Relaxed structures from a DFT study of the L12 Al3Sc(111) / 8.1 B atoms per nm² / L12 Al3Sc(111) junction

They can include metastable forms and reference structures, such as a clean host or a free molecule. Learned potentials proposed many of the starting structures, and made any amorphous part.

One of the parted halves (51 Al, 6 B and 18 Sc atoms), relaxed in r2SCAN with the first 24 atoms held:
75
Lattice="10.0101 0 0 -5.005 8.669 0 0 0 37" pbc="T T F"
Al 4.167 1.426 27.73
Al 9.172 1.426 27.73
Sc 1.664 2.871 27.73
Al 6.669 2.871 27.73
Al -0.838 4.316 27.73
Al 4.167 4.316 27.73
Al 1.664 5.76 27.73
Sc 6.669 5.76 27.73
Al -0.838 7.205 27.73
Al 4.167 7.205 27.73
Al -3.341 8.65 27.73
Sc 1.664 8.65 27.73
Al 0.83 1.426 30.089
Al 5.835 1.426 30.089
Al 3.333 2.871 30.089
Sc 8.338 2.871 30.089
Al 0.83 4.316 30.089
Al 5.835 4.316 30.089
Al -1.672 5.76 30.089
Sc 3.333 5.76 30.089
Al 0.83 7.205 30.089
Al 5.835 7.205 30.089
Sc -1.672 8.65 30.089
Al 3.333 8.65 30.089
Al 4.982 0.058 18.094
Al 2.44 1.372 18.094
Al 7.445 1.478 18.094
Al -0.023 2.793 18.095
B 2.05 3.54 18.097
Al -2.433 4.336 18.099
B 5.894 5.759 18.1
Al -2.434 7.184 18.099
B 2.049 7.979 18.098
Sc 4.715 3.359 18.247
Sc 0.561 5.759 18.247
Sc 4.715 8.16 18.247
B 2.812 4.862 18.78
B 4.366 5.76 18.774
B 2.813 6.657 18.779
Al -0.825 1.437 20.502
Al 4.18 1.412 20.501
Al 6.672 2.851 20.501
Al -0.861 4.321 20.502
Al -0.861 7.197 20.502
Al -3.338 8.668 20.502
Sc 1.703 2.94 20.579
Sc 6.587 5.76 20.581
Sc 1.703 8.579 20.579
Al 4.148 4.342 20.778
Al 1.697 5.76 20.778
Al 4.148 7.177 20.778
Al 0.829 1.427 22.934
Al 5.834 1.424 22.933
Al -1.678 5.76 22.935
Al 3.319 2.855 23
Sc 8.335 2.87 22.975
Al 0.821 4.298 23.001
Al 5.853 4.316 23.001
Al -4.158 7.204 23
Al 0.821 7.222 23.001
Sc -1.675 8.649 22.975
Al 3.319 8.665 23
Sc 3.33 5.76 23.085
Sc 5.002 2.864 25.339
Sc -0.013 5.76 25.339
Sc 5.002 8.656 25.339
Al 2.495 1.426 25.358
Al 7.5 1.425 25.357
Al -0.008 2.869 25.36
Al 2.488 4.3 25.381
Al 7.503 4.316 25.358
Al 5.013 5.76 25.384
Al -2.507 7.204 25.358
Al 2.488 7.22 25.381
Al -0.008 8.651 25.36

One of the parted halves (35 Al and 12 Sc atoms), relaxed in r2SCAN with the first 24 atoms held:
47
Lattice="10.0101 0 0 -5.005 8.669 0 0 0 37" pbc="T T F"
Al 1.668 0 6.5
Sc 6.673 0 6.5
Al -0.834 1.445 6.5
Al 4.171 1.445 6.5
Sc 1.668 2.89 6.5
Al 6.673 2.89 6.5
Al -0.834 4.335 6.5
Al 4.171 4.335 6.5
Sc -3.337 5.779 6.5
Al 1.668 5.779 6.5
Al -0.834 7.224 6.5
Al 4.171 7.224 6.5
Sc 3.337 0 8.859
Al 8.342 0 8.859
Al 0.834 1.445 8.859
Al 5.839 1.445 8.859
Sc -1.668 2.89 8.859
Al 3.337 2.89 8.859
Al 0.834 4.335 8.859
Al 5.839 4.335 8.859
Al -1.668 5.779 8.859
Sc 3.337 5.779 8.859
Al -4.171 7.224 8.859
Al 0.834 7.224 8.859
Al 4.996 0 11.229
Al 7.508 1.476 11.24
Sc 5.008 2.902 11.197
Sc 0.003 5.767 11.197
Al 2.503 7.193 11.24
Sc 0.009 0 11.289
Al 2.53 1.419 11.266
Al -0.01 2.877 11.253
Al -2.487 4.31 11.281
Al 2.518 4.359 11.281
Al 4.995 5.792 11.253
Al -2.475 7.251 11.266
Sc 6.642 0 13.541
Al 9.022 1.572 13.603
Sc 1.635 2.835 13.581
Sc 6.64 5.835 13.581
Al 4.017 7.097 13.603
Al 4.192 1.439 13.652
Al 6.644 2.919 13.716
Al -0.876 4.349 13.723
Al 4.129 4.32 13.723
Al 1.638 5.75 13.715
Al -0.813 7.231 13.651

One of the parted halves (61 Al, 7 B and 20 Sc atoms), relaxed in r2SCAN with the first 24 atoms held:
88
Lattice="10.0101 0 0 -5.005 8.669 0 0 0 37" pbc="T T F"
Al 4.167 1.426 27.73
Al 9.172 1.426 27.73
Sc 1.664 2.871 27.73
Al 6.669 2.871 27.73
Al -0.838 4.316 27.73
Al 4.167 4.316 27.73
Al 1.664 5.76 27.73
Sc 6.669 5.76 27.73
Al -0.838 7.205 27.73
Al 4.167 7.205 27.73
Al -3.341 8.65 27.73
Sc 1.664 8.65 27.73
Al 0.83 1.426 30.089
Al 5.835 1.426 30.089
Al 3.333 2.871 30.089
Sc 8.338 2.871 30.089
Al 0.83 4.316 30.089
Al 5.835 4.316 30.089
Al -1.672 5.76 30.089
Sc 3.333 5.76 30.089
Al 0.83 7.205 30.089
Al 5.835 7.205 30.089
Sc -1.672 8.65 30.089
Al 3.333 8.65 30.089
Al 3.69 0.122 15.753
Al 0.558 1.364 15.775
Sc 8.312 2.891 15.793
Al 3.364 3.042 15.833
Al -1.358 5.73 15.8
Al 5.764 1.68 15.865
Al 0.942 4.157 15.874
Al 5.879 4.499 15.884
Al 5.674 7.088 15.902
Al 0.883 7.303 15.935
Al 3.15 8.629 15.876
Sc 3.305 5.803 16.737
B -3.175 8.665 16.686
B 2.165 3.697 17.89
B 5.66 5.735 17.918
B 2.133 7.817 17.946
Al -2.442 7.142 18.049
Al 2.475 1.44 18.125
Al -0.013 2.834 18.15
Al -2.449 4.406 18.114
Al 5.058 0.077 18.175
Al 7.435 1.459 18.152
Sc 4.794 8.268 18.338
Sc 4.803 3.311 18.357
Sc 0.433 5.75 18.36
B 2.8 4.847 18.997
B 4.36 5.756 19.007
B 2.793 6.66 19.01
Al 4.174 1.42 20.548
Sc 1.697 2.946 20.466
Sc 6.569 5.769 20.453
Al -0.851 7.224 20.535
Sc 1.726 8.573 20.493
Al 9.183 1.424 20.555
Al 6.668 2.874 20.565
Al -0.852 4.333 20.556
Al -3.328 8.654 20.557
Al 4.138 4.345 20.828
Al 1.694 5.758 20.826
Al 4.147 7.173 20.822
Al 0.833 1.423 22.925
Al 5.838 1.428 22.932
Al -1.676 5.764 22.925
Sc -1.669 8.65 22.949
Al 3.309 2.853 23.004
Sc 8.339 2.871 22.956
Al 0.824 4.287 23.001
Al 5.86 4.325 23.001
Al -4.147 7.194 22.998
Al 0.825 7.232 23.003
Al 3.315 8.667 23.005
Sc 3.331 5.761 23.123
Al 2.496 1.424 25.349
Al 7.501 1.427 25.349
Al -0.005 2.866 25.349
Sc 5.002 2.87 25.341
Al 7.505 4.319 25.348
Sc -0.003 5.76 25.339
Al -2.504 7.202 25.347
Sc 5.002 8.65 25.338
Al 2.489 4.297 25.39
Al 5.021 5.76 25.391
Al 2.488 7.223 25.391
Al -0.007 8.654 25.351

One of the parted halves (36 Al, 1 B and 12 Sc atoms), relaxed in r2SCAN with the first 24 atoms held:
49
Lattice="10.0101 0 0 -5.005 8.669 0 0 0 37" pbc="T T F"
Al 1.668 0 6.5
Sc 6.673 0 6.5
Al -0.834 1.445 6.5
Al 4.171 1.445 6.5
Sc 1.668 2.89 6.5
Al 6.673 2.89 6.5
Al -0.834 4.335 6.5
Al 4.171 4.335 6.5
Sc -3.337 5.779 6.5
Al 1.668 5.779 6.5
Al -0.834 7.224 6.5
Al 4.171 7.224 6.5
Sc 3.337 0 8.859
Al 8.342 0 8.859
Al 0.834 1.445 8.859
Al 5.839 1.445 8.859
Sc -1.668 2.89 8.859
Al 3.337 2.89 8.859
Al 0.834 4.335 8.859
Al 5.839 4.335 8.859
Al -1.668 5.779 8.859
Sc 3.337 5.779 8.859
Al -4.171 7.224 8.859
Al 0.834 7.224 8.859
Al 4.983 0.018 11.244
Al -0.023 2.871 11.244
Sc 5.006 2.891 11.168
Al 2.531 4.348 11.245
Al 7.505 4.303 11.248
Al 2.531 7.21 11.245
Al -2.505 7.255 11.248
Sc -5.004 8.668 11.168
Al 2.509 1.436 11.281
Al 7.514 1.453 11.281
Sc 0.002 5.779 11.345
Al 4.997 5.78 11.278
Sc 1.612 2.987 13.594
Sc -3.226 5.779 13.595
Al 2.048 5.78 13.647
Al -1.021 7.551 13.647
Sc 1.612 8.573 13.594
Al 1.615 0.071 13.714
Al 9.144 1.362 13.716
Al 4.138 1.527 13.717
Al 6.619 2.819 13.714
Al -1.022 4.007 13.651
Al 4.261 4.321 13.718
Al 4.262 7.238 13.719
B 0.002 5.779 14.026

One of the parted halves (36 Al, 1 B and 12 Sc atoms), relaxed in r2SCAN with the first 24 atoms held:
49
Lattice="10.0101 0 0 -5.005 8.669 0 0 0 37" pbc="T T F"
Al 1.668 0 6.5
Sc 6.673 0 6.5
Al -0.834 1.445 6.5
Al 4.171 1.445 6.5
Sc 1.668 2.89 6.5
Al 6.673 2.89 6.5
Al -0.834 4.335 6.5
Al 4.171 4.335 6.5
Sc -3.337 5.779 6.5
Al 1.668 5.779 6.5
Al -0.834 7.224 6.5
Al 4.171 7.224 6.5
Sc 3.337 0 8.859
Al 8.342 0 8.859
Al 0.834 1.445 8.859
Al 5.839 1.445 8.859
Sc -1.668 2.89 8.859
Al 3.337 2.89 8.859
Al 0.834 4.335 8.859
Al 5.839 4.335 8.859
Al -1.668 5.779 8.859
Sc 3.337 5.779 8.859
Al -4.171 7.224 8.859
Al 0.834 7.224 8.859
Al 2.53 1.432 11.245
Al 7.504 1.476 11.247
Al -0.023 2.908 11.244
Sc 5.005 2.888 11.168
Sc 0 5.781 11.168
Al 4.982 5.761 11.245
Al -2.475 7.238 11.245
Al 2.499 7.194 11.247
Sc 0.001 0 11.344
Al 4.996 0 11.278
Al -2.496 4.326 11.283
Al 2.509 4.343 11.282
Al 2.044 0.001 13.645
Sc 6.782 0.001 13.594
Al -1.024 1.774 13.646
Sc 1.611 2.794 13.595
Sc 6.616 5.877 13.595
Al 3.981 6.897 13.648
Al 4.259 1.459 13.718
Al 6.617 2.96 13.716
Al 4.137 4.252 13.717
Al -0.868 4.419 13.718
Al 1.613 5.71 13.715
Al -0.746 7.211 13.717
B 10.008 0.001 14.028

One of the parted halves (60 Al, 6 B and 20 Sc atoms), relaxed in r2SCAN with the first 24 atoms held:
86
Lattice="10.0101 0 0 -5.005 8.669 0 0 0 37" pbc="T T F"
Al 4.167 1.426 27.73
Al 9.172 1.426 27.73
Sc 1.664 2.871 27.73
Al 6.669 2.871 27.73
Al -0.838 4.316 27.73
Al 4.167 4.316 27.73
Al 1.664 5.76 27.73
Sc 6.669 5.76 27.73
Al -0.838 7.205 27.73
Al 4.167 7.205 27.73
Al -3.341 8.65 27.73
Sc 1.664 8.65 27.73
Al 0.83 1.426 30.089
Al 5.835 1.426 30.089
Al 3.333 2.871 30.089
Sc 8.338 2.871 30.089
Al 0.83 4.316 30.089
Al 5.835 4.316 30.089
Al -1.672 5.76 30.089
Sc 3.333 5.76 30.089
Al 0.83 7.205 30.089
Al 5.835 7.205 30.089
Sc -1.672 8.65 30.089
Al 3.333 8.65 30.089
Sc 8.338 2.869 15.765
Al 0.762 1.266 15.861
Al 5.729 1.568 15.861
Al 3.177 2.894 15.915
Al 0.893 4.238 15.867
Al 5.87 4.409 15.867
Al -1.496 5.781 15.86
Al 5.885 7.06 15.913
Al 0.929 7.327 15.914
Al 3.238 8.63 15.863
Sc 3.332 5.76 16.75
B 2.183 3.719 17.913
B 5.675 5.785 17.912
B 2.14 7.777 17.912
Al 4.99 0.08 18.069
Al 2.418 1.365 18.069
Al 7.397 1.45 18.109
Al 0.03 2.763 18.111
Al -2.43 4.397 18.111
Al -2.417 7.166 18.069
Sc 4.779 3.266 18.368
Sc 0.453 5.755 18.368
Sc 4.769 8.26 18.368
B 2.815 4.854 19.014
B 4.378 5.765 19.015
B 2.807 6.663 19.014
Sc 1.714 2.942 20.462
Sc 6.583 5.766 20.464
Sc 1.703 8.572 20.46
Al 4.178 1.428 20.559
Al 9.174 1.431 20.561
Al 6.677 2.867 20.559
Al -0.845 4.315 20.561
Al -0.841 7.194 20.56
Al -3.346 8.655 20.559
Al 4.149 4.352 20.835
Al 1.705 5.758 20.835
Al 4.145 7.172 20.834
Al 0.829 1.423 22.927
Al 5.835 1.428 22.926
Al -1.67 5.76 22.927
Al 8.313 -0.001 22.999
Al 3.314 2.852 23.001
Sc 8.338 2.871 22.963
Al 0.827 4.284 22.999
Al 5.865 4.329 22.998
Al -4.148 7.197 23.001
Al 0.824 7.231 23
Sc -1.673 8.65 22.954
Sc 3.332 5.76 23.131
Al 2.497 1.422 25.349
Al 7.5 1.428 25.35
Sc 5.004 2.873 25.339
Al 7.509 4.318 25.35
Sc -0.003 5.758 25.339
Al -2.502 7.205 25.349
Al -0.008 8.655 25.35
Sc 4.999 8.651 25.339
Al -0.006 2.865 25.351
Al 2.49 4.296 25.392
Al 5.021 5.762 25.392
Al 2.487 7.223 25.391

One of the parted halves (36 Al and 12 Sc atoms), relaxed in r2SCAN with the first 24 atoms held:
48
Lattice="10.0101 0 0 -5.005 8.669 0 0 0 37" pbc="T T F"
Al 1.668 0 6.5
Sc 6.673 0 6.5
Al -0.834 1.445 6.5
Al 4.171 1.445 6.5
Sc 1.668 2.89 6.5
Al 6.673 2.89 6.5
Al -0.834 4.335 6.5
Al 4.171 4.335 6.5
Sc -3.337 5.779 6.5
Al 1.668 5.779 6.5
Al -0.834 7.224 6.5
Al 4.171 7.224 6.5
Sc 3.337 0 8.859
Al 8.342 0 8.859
Al 0.834 1.445 8.859
Al 5.839 1.445 8.859
Sc -1.668 2.89 8.859
Al 3.337 2.89 8.859
Al 0.834 4.335 8.859
Al 5.839 4.335 8.859
Al -1.668 5.779 8.859
Sc 3.337 5.779 8.859
Al -4.171 7.224 8.859
Al 0.834 7.224 8.859
Sc 0.001 0.001 11.211
Sc 5.006 2.889 11.212
Sc 0.002 5.779 11.212
Al 4.975 0 11.257
Al 2.52 1.416 11.261
Al 7.525 1.473 11.26
Al -0.029 2.89 11.257
Al -2.485 4.306 11.26
Al 2.52 4.363 11.261
Al 4.976 5.779 11.257
Al 2.521 7.196 11.261
Al -2.485 7.252 11.261
Sc 6.676 0 13.556
Sc 1.668 2.889 13.557
Sc -3.337 5.778 13.556
Al 1.7 0 13.697
Al 4.156 1.419 13.702
Al -0.848 1.471 13.7
Al 6.705 2.891 13.697
Al -0.849 4.309 13.7
Al 4.157 4.36 13.699
Al 1.7 5.78 13.698
Al -0.848 7.249 13.702
Al 4.157 7.199 13.698

One of the parted halves (60 Al, 7 B and 20 Sc atoms), relaxed in r2SCAN with the first 24 atoms held:
87
Lattice="10.0101 0 0 -5.005 8.669 0 0 0 37" pbc="T T F"
Al 4.167 1.426 27.73
Al 9.172 1.426 27.73
Sc 1.664 2.871 27.73
Al 6.669 2.871 27.73
Al -0.838 4.316 27.73
Al 4.167 4.316 27.73
Al 1.664 5.76 27.73
Sc 6.669 5.76 27.73
Al -0.838 7.205 27.73
Al 4.167 7.205 27.73
Al -3.341 8.65 27.73
Sc 1.664 8.65 27.73
Al 0.83 1.426 30.089
Al 5.835 1.426 30.089
Al 3.333 2.871 30.089
Sc 8.338 2.871 30.089
Al 0.83 4.316 30.089
Al 5.835 4.316 30.089
Al -1.672 5.76 30.089
Sc 3.333 5.76 30.089
Al 0.83 7.205 30.089
Al 5.835 7.205 30.089
Sc -1.672 8.65 30.089
Al 3.333 8.65 30.089
Al 0.566 1.333 15.783
Sc 8.28 2.879 15.791
Al 3.339 3.002 15.833
Al -1.352 5.714 15.842
Al 5.63 1.539 15.882
Al 0.921 4.127 15.884
Al 5.872 4.488 15.877
Al 5.719 7.107 15.926
Al 3.121 8.614 15.862
Al 0.821 7.359 15.951
B 1.793 0.007 16.743
Sc 3.309 5.795 16.75
B 2.191 3.694 17.875
B 5.662 5.741 17.921
B 2.12 7.781 17.932
Al -2.434 7.178 18.027
Al 5.027 0.067 18.142
Al 2.507 1.437 18.075
Al 7.393 1.447 18.13
Al -0.026 2.808 18.149
Al -2.44 4.435 18.104
Sc 4.824 3.306 18.341
Sc 0.442 5.751 18.361
Sc 4.732 8.255 18.37
B 2.804 4.834 19.001
B 4.365 5.753 19.015
B 2.793 6.647 19.014
Sc 6.57 5.78 20.448
Al 4.184 1.413 20.537
Sc 1.703 2.935 20.46
Al -0.854 4.328 20.548
Al -0.852 7.227 20.526
Sc 1.721 8.566 20.502
Al 9.171 1.428 20.555
Al 6.666 2.87 20.563
Al -3.34 8.659 20.557
Al 4.143 4.34 20.828
Al 1.693 5.749 20.83
Al 4.137 7.161 20.835
Al 0.832 1.424 22.926
Al 5.839 1.427 22.933
Al -1.676 5.762 22.924
Al 3.311 2.85 23
Sc 8.339 2.872 22.957
Al 0.824 4.282 23.002
Al 5.861 4.327 22.999
Al -4.146 7.195 22.997
Al 0.824 7.23 23.005
Sc -1.667 8.651 22.95
Al 3.314 8.666 23.005
Sc 3.328 5.757 23.128
Al 2.495 1.423 25.349
Al 7.501 1.428 25.349
Sc 5.002 2.87 25.34
Al 7.506 4.32 25.348
Sc -0.004 5.759 25.339
Al -2.504 7.203 25.347
Sc 5.001 8.65 25.337
Al -0.007 2.865 25.353
Al 2.487 4.294 25.39
Al 5.021 5.76 25.392
Al 2.487 7.223 25.391
Al -0.008 8.654 25.353
